Relaxed structures from a DFT study of N on O's site in amorphous Ga-Zn oxide (Ga:Zn = 2:1)

They can include metastable forms and reference structures, such as a clean host or a free molecule. Learned potentials proposed many of the starting structures, and made any amorphous part.

A periodic cell (Ga48NO95Zn24, charge -1), relaxed in HSE06:
168
Lattice="12.6909 0 0 0 12.6909 0 0 0 12.6909" pbc="T T T"
O 5.982 4.712 -0.001
Ga 10.459 1.995 0.068
Ga 10.405 11.536 0.115
O 11.579 0.44 0.164
O 3.887 2.314 0.184
O 3.33 6.239 0.299
O 5.416 9.272 0.301
O 8.245 9.866 0.325
Ga 7.701 0.653 0.497
Ga 5.548 2.993 0.471
Zn 0.985 10.381 0.541
Ga 7.479 5.515 0.634
O 7.321 7.323 0.61
Ga 8.952 8.191 0.656
Ga 2.247 2.715 0.838
O 1.142 4.186 0.781
O 3.626 11.99 0.922
O 2.611 9.144 0.965
O 8.927 1.857 1.066
Ga 4.116 10.249 1.129
O 12.352 8.913 1.319
O 11.327 2.733 1.547
O 11.564 5.816 1.494
Ga 0.219 7.2 1.83
O 10.096 10.816 1.796
O 1.557 1.328 1.867
Ga 12.335 4.183 1.87
Zn 5.927 8.149 1.933
O 7.181 12.224 1.878
Ga 3.256 5.721 2.028
Ga 8.185 10.631 2.138
O 0.589 11.496 2.23
O 6.083 3.065 2.292
O 9.673 8.102 2.337
Ga 2.89 0.129 2.415
O 3.301 3.913 2.429
O 8.063 5.369 2.358
Ga 12.604 0.529 2.477
O 1.815 6.724 2.629
Ga 11.132 9.205 2.676
Zn 9.791 2.044 2.797
O 4.607 6.875 2.773
Zn 2.999 8.38 2.926
O 7.141 9.282 2.94
O 4.367 9.848 2.921
O 10.818 0.449 3.044
O 4.357 1.093 2.958
Zn 5.97 0.06 3.252
Ga 7.325 4.002 3.288
Ga 4.514 2.887 3.357
O 12.672 4.189 3.627
Zn 9.028 6.665 3.567
O 12.043 7.591 3.648
O 8.572 2.846 3.985
Ga 0.959 10.81 3.994
O 8.659 10.985 4.022
O 2.55 11.898 3.954
O 11.598 10.341 4.109
Ga 10.326 11.739 4.114
O 0.417 1.062 4.239
O 1.667 9.109 4.161
Zn 5.202 6.19 4.468
O 10.016 5.333 4.558
Zn 11.816 5.759 4.581
Zn 4.072 10.846 4.61
Ga 12.671 2.745 4.711
O 6.615 4.878 4.711
Ga 7.8 9.436 4.665
Ga 0.6 7.926 5.042
O 5.016 2.858 5.077
O 8.521 7.825 5.097
O 5.562 12.247 5.058
Ga 9.472 3.808 5.325
O 10.949 2.655 5.459
O 3.61 5.417 5.534
O 0.722 6.187 5.603
Zn 1.622 0.35 5.655
O 0.826 11.217 5.857
O 10.474 12.276 5.9
O 1.196 3.215 5.959
Ga 1.963 4.913 6.029
O 5.358 7.327 6.031
Zn 4.784 1.237 6.059
O 6.695 9.877 6.091
O 3.714 9.868 6.219
Ga 6.377 3.707 6.251
Zn 11.752 10.345 6.326
Ga 10.922 1.223 6.607
Ga 6.395 11.64 6.612
O 3.141 0.657 6.687
O 8.358 3.841 6.726
O 0.146 8.716 6.679
Ga 5.191 8.965 6.723
O 9.755 9.705 6.693
Ga 9.276 7.902 6.785
O 6.417 1.958 7.049
O 8.008 12.362 7.017
Ga 4.526 6.008 7.07
O 10.722 6.889 7.144
Zn 1.968 10.11 7.09
O 12.672 1.12 7.222
Ga 9.515 11.363 7.463
N 5.879 4.89 7.631
O 2.028 4.515 7.846
Ga 7.888 1.353 7.917
Ga 0.931 2.911 7.861
O 9.758 1.462 8.017
O 5.3 11.639 8.041
Zn 8.224 5.184 8.102
Ga 12.056 7.731 8.077
O 11.465 11.267 8.142
O 3.35 6.826 8.245
O 8.129 7.228 8.194
Zn 3.087 0.494 8.57
O 12.007 3.457 8.579
O 5.345 8.667 8.582
Ga 0.063 12.534 8.557
O 1.979 9.181 8.78
O 1.661 11.747 8.857
O 1.938 1.975 9.046
Ga 2.015 5.866 9.071
O 0.296 6.497 9.066
Ga 6.654 7.57 9.301
Ga 3.586 8.458 9.317
O 9.084 11.077 9.274
Ga 5.848 4.41 9.41
Zn 11.631 5.118 9.41
Zn 10.965 2.114 9.473
O 7.372 0.859 9.633
O 7.6 3.78 9.643
O 11.132 8.46 9.586
O 9.704 5.489 9.687
Zn 10.824 10.392 9.793
Ga 5.032 11.359 9.793
Zn 9.447 7.49 10.004
O 12.043 0.594 10.083
O 5.904 6.133 10.19
Ga 1.904 10.472 10.247
O 4.236 0.312 10.283
O 4.748 3.249 10.271
Zn 5.776 1.619 10.441
Zn 2.795 2.991 10.401
O 3.777 10.182 10.381
Ga 8.059 12.042 10.378
O 2.108 4.844 10.635
O 7.641 8.4 10.615
Ga 8.972 4.127 10.746
O 3.379 7.448 10.817
O 6.53 11.093 10.89
O 10.057 2.658 11.11
O 11.863 4.944 11.45
O 1.146 9.242 11.455
Ga 0.366 0.546 11.592
Zn 11.989 8.586 11.642
Zn 4.663 6.069 11.658
O 11.247 10.466 11.654
O 1.509 11.801 11.735
O 1.625 1.875 11.862
Ga 0.929 5.24 11.945
Ga 6.832 9.511 11.854
Zn 3.231 0.388 11.986
O 8.875 12.4 12.043
O 10.211 7.544 12.113
O 6.444 1.611 12.33
Ga 2.363 7.889 12.268
O 9.023 4.948 12.42
Ga 10.69 5.806 12.536
O 0.731 6.957 12.59
